Relaxed crystal structures

Sc2Cu2Si3 (Cmcm), relaxed in r2SCAN:
{"group": "Cmcm", "cell": {"a": 3.957, "b": 16.859, "c": 6.431}, "sites": [["Sc", "4c", 0, 0.0498, 0.25], ["Sc", "4c", 0, 0.845, 0.25], ["Cu", "8f", 0, 0.3078, 0.5566], ["Si", "4c", 0, 0.2228, 0.25], ["Si", "8f", 0, 0.4369, 0.0673]]}

CuBe4Al (F-43m), relaxed in r2SCAN:
{"group": "F-43m", "cell": {"a": 6.105}, "sites": [["Al", "4a", 0, 0, 0], ["Cu", "4c", 0.25, 0.25, 0.25], ["Be", "16e", 0.6249, 0.6249, 0.6249]]}

Ti2Cu2Be15 (R-3m), relaxed in r2SCAN:
{"group": "R-3m", "cell": {"a": 7.447, "c": 10.88}, "sites": [["Ti", "6c", 0, 0, 0.3439], ["Cu", "6c", 0, 0, 0.1063], ["Be", "9d", 0.5, 0, 0.5], ["Be", "18f", 0.2961, 0, 0], ["Be", "18h", 0.497, 0.503, 0.1561]]}

Mg2Cu2Be15 (R-3m), relaxed in r2SCAN:
{"group": "R-3m", "cell": {"a": 7.588, "c": 11.045}, "sites": [["Mg", "6c", 0, 0, 0.3453], ["Cu", "6c", 0, 0, 0.1059], ["Be", "9d", 0.5, 0, 0.5], ["Be", "18f", 0.2957, 0, 0], ["Be", "18h", 0.5002, 0.4998, 0.1593]]}

CuBe7Al (I41md), relaxed in r2SCAN:
{"group": "I4_1md", "cell": {"a": 4.257, "c": 18}, "sites": [["Cu", "4a", 0, 0, 0], ["Al", "4a", 0, 0, 0.3356], ["Be", "4a", 0, 0, 0.6704], ["Be", "8b", 0, 0.2534, 0.1281], ["Be", "8b", 0, 0.2489, 0.4599], ["Be", "8b", 0, 0.2478, 0.7928]]}

CuBe7B2 (P4mm), relaxed in r2SCAN:
{"group": "P4mm", "cell": {"a": 3.348, "c": 7.357}, "sites": [["Be", "2c", 0.5, 0, 0], ["B", "1a", 0, 0, 0.1607], ["Be", "2c", 0.5, 0, 0.2891], ["Cu", "1a", 0, 0, 0.4889], ["Be", "1b", 0.5, 0.5, 0.5268], ["Be", "2c", 0.5, 0, 0.7101], ["B", "1b", 0.5, 0.5, 0.8378]]}

LiCuBe4 (F-43m), relaxed in r2SCAN:
{"group": "F-43m", "cell": {"a": 6.03}, "sites": [["Li", "4a", 0, 0, 0], ["Cu", "4c", 0.25, 0.25, 0.25], ["Be", "16e", 0.624, 0.624, 0.624]]}

MgCuBe4 (F-43m), relaxed in PBEsol:
{"group": "F-43m", "cell": {"a": 6.206}, "sites": [["Mg", "4a", 0, 0, 0], ["Cu", "4c", 0.25, 0.25, 0.25], ["Be", "16e", 0.6234, 0.6234, 0.6234]]}

LiCuBe7 (I41md), relaxed in r2SCAN:
{"group": "I4_1md", "cell": {"a": 4.21, "c": 17.962}, "sites": [["Cu", "4a", 0, 0, 0], ["Li", "4a", 0, 0, 0.3337], ["Be", "4a", 0, 0, 0.6683], ["Be", "8b", 0, 0.2536, 0.1261], ["Be", "8b", 0, 0.2496, 0.4587], ["Be", "8b", 0, 0.246, 0.7904]]}

LiCuBe6Al (I41md), relaxed in r2SCAN:
{"group": "I4_1md", "cell": {"a": 4.312, "c": 18.414}, "sites": [["Cu", "4a", 0, 0, 0], ["Li", "4a", 0, 0, 0.3291], ["Al", "4a", 0, 0, 0.664], ["Be", "8b", 0, 0.2497, 0.1221], ["Be", "8b", 0, 0.2524, 0.4566], ["Be", "8b", 0, 0.2464, 0.7885]]}

LiCuBe6Al (P3m1), relaxed in r2SCAN:
{"group": "P3m1", "cell": {"a": 4.328, "c": 10.584}, "sites": [["Cu", "1b", "1/3", "2/3", 0.041], ["Cu", "1c", "2/3", "1/3", 0.9578], ["Li", "1b", "1/3", "2/3", 0.2835], ["Al", "1a", 0, 0, 0.3714], ["Li", "1a", 0, 0, 0.6261], ["Al", "1c", "2/3", "1/3", 0.7096], ["Be", "1a", 0, 0, -0.0001], ["Be", "1c", "2/3", "1/3", 0.3292], ["Be", "1b", "1/3", "2/3", 0.6676], ["Be", "3d", 0.8324, 0.1676, 0.159], ["Be", "3d", 0.4997, 0.5003, 0.4984], ["Be", "3d", 0.1679, 0.8321, 0.8389]]}

LiCuBe6Al (R3m), relaxed in r2SCAN:
{"group": "R3m", "cell": {"a": 4.317, "c": 31.941}, "sites": [["Cu", "3a", 0, 0, 0.0417], ["Cu", "3a", 0, 0, 0.1792], ["Al", "3a", 0, 0, 0.2633], ["Al", "3a", 0, 0, 0.7369], ["Li", "3a", 0, 0, 0.8207], ["Li", "3a", 0, 0, 0.9581], ["Be", "3a", 0, 0, 0.388], ["Be", "3a", 0, 0, 0.4998], ["Be", "3a", 0, 0, 0.612], ["Be", "9b", 0.5006, 0.4994, 0.0009], ["Be", "9b", 0.4983, 0.5017, 0.221], ["Be", "9b", 0.5009, 0.4991, 0.7777]]}
